Relaxed structures from a DFT study of these cases:
- pseudomorphic Rh on Pd(100)
- Rh (Fm-3m)

They can include metastable forms and reference structures, such as a clean host or a free molecule. Learned potentials proposed many of the starting structures, and made any amorphous part.

Whole layers (Pd9Rh, net moment 5.1 μB), relaxed in r2SCAN+rVV10 with the first 2 atoms held:
10
Lattice="2.7509 0 0 0 2.7509 0 0 0 37.6" pbc="T T F"
Pd 0 0 2
Pd 1.375 1.375 3.945
Pd 0 0 5.885
Pd 1.375 1.375 7.838
Pd 0 0 9.79
Pd 1.375 1.375 11.737
Pd 0 0 13.683
Pd 1.375 1.375 15.642
Pd 0 0 17.62
Rh 1.375 1.375 19.478

Whole layers (Pd9Rh), relaxed in PBEsol with the first 2 atoms held:
10
Lattice="2.7403 0 0 0 2.7403 0 0 0 37.4549" pbc="T T F"
Pd 0 0 1.992
Pd 1.37 1.37 3.93
Pd 0 0 5.861
Pd 1.37 1.37 7.795
Pd 0 0 9.73
Pd 1.37 1.37 11.669
Pd 0 0 13.61
Pd 1.37 1.37 15.56
Pd 0 0 17.508
Rh 1.37 1.37 19.318

Whole layers (Pd9Rh), relaxed in rev-vdW-DF2 with the first 2 atoms held:
10
Lattice="2.769 0 0 0 2.769 0 0 0 37.8474" pbc="T T F"
Pd 0 0 2.013
Pd 1.385 1.385 3.971
Pd 0 0 5.922
Pd 1.385 1.385 7.878
Pd 0 0 9.833
Pd 1.385 1.385 11.793
Pd 0 0 13.754
Pd 1.385 1.385 15.725
Pd 0 0 17.691
Rh 1.385 1.385 19.521

Whole layers (Pd9Rh, net moment 3.8 μB), relaxed in RPBE with the first 2 atoms held:
10
Lattice="2.8144 0 0 0 2.8144 0 0 0 38.4671" pbc="T T F"
Pd 0 0 2.046
Pd 1.407 1.407 4.036
Pd 0 0 6.019
Pd 1.407 1.407 8.012
Pd 0 0 10.004
Pd 1.407 1.407 11.995
Pd 0 0 13.987
Pd 1.407 1.407 15.991
Pd 0 0 18.005
Rh 1.407 1.407 19.873

Whole layers (Pd9Rh2, net moment 5.1 μB), relaxed in r2SCAN+rVV10 with the first 2 atoms held:
11
Lattice="2.7509 0 0 0 2.7509 0 0 0 37.6" pbc="T T F"
Pd 0 0 2
Pd 1.375 1.375 3.945
Pd 0 0 5.885
Pd 1.375 1.375 7.839
Pd 2.751 2.751 9.793
Pd 1.375 1.375 11.741
Pd 2.75 2.75 13.685
Pd 1.375 1.375 15.639
Pd 2.75 2.75 17.611
Rh 1.375 1.375 19.539
Rh 2.75 2.75 21.275

Whole layers (Pd9Rh2), relaxed in PBEsol with the first 2 atoms held:
11
Lattice="2.7403 0 0 0 2.7403 0 0 0 37.4549" pbc="T T F"
Pd 0 0 1.992
Pd 1.37 1.37 3.93
Pd 0 0 5.861
Pd 1.37 1.37 7.797
Pd 0 0 9.732
Pd 1.37 1.37 11.668
Pd 0 0 13.606
Pd 1.37 1.37 15.554
Pd 0 0 17.51
Rh 1.37 1.37 19.415
Rh 0 0 21.133

Whole layers (Pd9Rh2), relaxed in rev-vdW-DF2 with the first 2 atoms held:
11
Lattice="2.769 0 0 0 2.769 0 0 0 37.8474" pbc="T T F"
Pd 0 0 2.013
Pd 1.385 1.385 3.971
Pd 0 0 5.923
Pd 1.385 1.385 7.879
Pd 0 0 9.834
Pd 1.384 1.384 11.791
Pd 0 0 13.75
Pd 1.384 1.384 15.718
Pd 0 0 17.695
Rh 1.384 1.384 19.613
Rh 0 0 21.345

Whole layers (Pd9Rh2, net moment 2.3 μB), relaxed in RPBE with the first 2 atoms held:
11
Lattice="2.8144 0 0 0 2.8144 0 0 0 38.4671" pbc="T T F"
Pd 0 0 2.046
Pd 1.407 1.407 4.036
Pd 0 0 6.019
Pd 1.407 1.407 8.011
Pd 0 0 10.003
Pd 1.407 1.407 11.994
Pd 0 0 13.984
Pd 1.407 1.407 15.985
Pd 0 0 17.998
Rh 1.407 1.407 19.939
Rh 0 0 21.671

Whole layers (Pd9Rh3, net moment 3 μB), relaxed in r2SCAN+rVV10 with the first 2 atoms held:
12
Lattice="2.7509 0 0 0 2.7509 0 0 0 37.6" pbc="T T F"
Pd 0 0 2
Pd 1.375 1.375 3.945
Pd 0.001 0.001 5.885
Pd 1.377 1.377 7.837
Pd 0.003 0.003 9.789
Pd 1.379 1.379 11.737
Pd 0.004 0.004 13.68
Pd 1.38 1.38 15.633
Pd 0.004 0.004 17.596
Rh 1.38 1.38 19.509
Rh 0.004 0.004 21.323
Rh 1.38 1.38 23.086

Whole layers (Pd9Rh3), relaxed in PBEsol with the first 2 atoms held:
12
Lattice="2.7403 0 0 0 2.7403 0 0 0 37.4549" pbc="T T F"
Pd 0 0 1.992
Pd 1.37 1.37 3.93
Pd 0 0 5.861
Pd 1.371 1.371 7.797
Pd 0.001 0.001 9.733
Pd 1.371 1.371 11.669
Pd 0.001 0.001 13.606
Pd 1.371 1.371 15.552
Pd 0.001 0.001 17.505
Rh 1.372 1.372 19.41
Rh 0.001 0.001 21.224
Rh 1.372 1.372 22.984

Whole layers (Pd9Rh3), relaxed in rev-vdW-DF2 with the first 2 atoms held:
12
Lattice="2.769 0 0 0 2.769 0 0 0 37.8474" pbc="T T F"
Pd 0 0 2.013
Pd 1.385 1.385 3.971
Pd 0 0 5.923
Pd 1.385 1.385 7.88
Pd 0 0 9.836
Pd 1.385 1.385 11.794
Pd 0 0 13.752
Pd 1.385 1.385 15.718
Pd 0 0 17.691
Rh 1.385 1.385 19.612
Rh 0 0 21.435
Rh 1.385 1.385 23.209

Whole layers (Pd9Rh3, net moment 1.9 μB), relaxed in RPBE with the first 2 atoms held:
12
Lattice="2.8144 0 0 0 2.8144 0 0 0 38.4671" pbc="T T F"
Pd 0 0 2.046
Pd 1.407 1.407 4.036
Pd 0 0 6.019
Pd 1.408 1.408 8.011
Pd 0.001 0.001 10.003
Pd 1.408 1.408 11.994
Pd 0.001 0.001 13.983
Pd 1.409 1.409 15.982
Pd 0.002 0.002 17.988
Rh 1.409 1.409 19.931
Rh 0.002 0.002 21.764
Rh 1.409 1.409 23.543

Whole layers (Pd9Rh, net moment 5.1 μB), relaxed in r2SCAN+rVV10 with the first 2 atoms held:
10
Lattice="2.7509 0 0 0 2.7509 0 0 0 37.6" pbc="T T F"
Pd 0 0 2
Pd 1.375 1.375 3.945
Pd 0 0 5.886
Pd 1.375 1.375 7.839
Pd 0 0 9.787
Pd 1.375 1.375 11.733
Pd 0 0 13.686
Pd 1.375 1.375 15.668
Rh 0 0 17.569
Pd 1.375 1.375 19.435

Whole layers (Pd9Rh), relaxed in PBEsol with the first 2 atoms held:
10
Lattice="2.7403 0 0 0 2.7403 0 0 0 37.4549" pbc="T T F"
Pd 0 0 1.992
Pd 1.37 1.37 3.93
Pd 0 0 5.86
Pd 1.37 1.37 7.794
Pd 0 0 9.73
Pd 1.37 1.37 11.673
Pd 0 0 13.621
Pd 1.37 1.37 15.564
Rh 0 0 17.421
Pd 1.37 1.37 19.252

Whole layers (Pd9Rh, net moment 1 μB), relaxed in rev-vdW-DF2 with the first 2 atoms held:
10
Lattice="2.769 0 0 0 2.769 0 0 0 37.8474" pbc="T T F"
Pd 0 0 2.013
Pd 1.385 1.385 3.971
Pd 0 0 5.922
Pd 1.385 1.385 7.876
Pd 0 0 9.832
Pd 1.385 1.385 11.796
Pd 0 0 13.764
Pd 1.385 1.385 15.729
Rh 0 0 17.601
Pd 1.385 1.385 19.457

Whole layers (Pd9Rh, net moment 3.6 μB), relaxed in RPBE with the first 2 atoms held:
10
Lattice="2.8144 0 0 0 2.8144 0 0 0 38.4671" pbc="T T F"
Pd 0 0 2.046
Pd 1.407 1.407 4.036
Pd 0 0 6.02
Pd 1.407 1.407 8.012
Pd 0 0 10.001
Pd 1.407 1.407 11.995
Pd 0 0 13.996
Pd 1.407 1.407 16.011
Rh 0 0 17.921
Pd 1.407 1.407 19.806
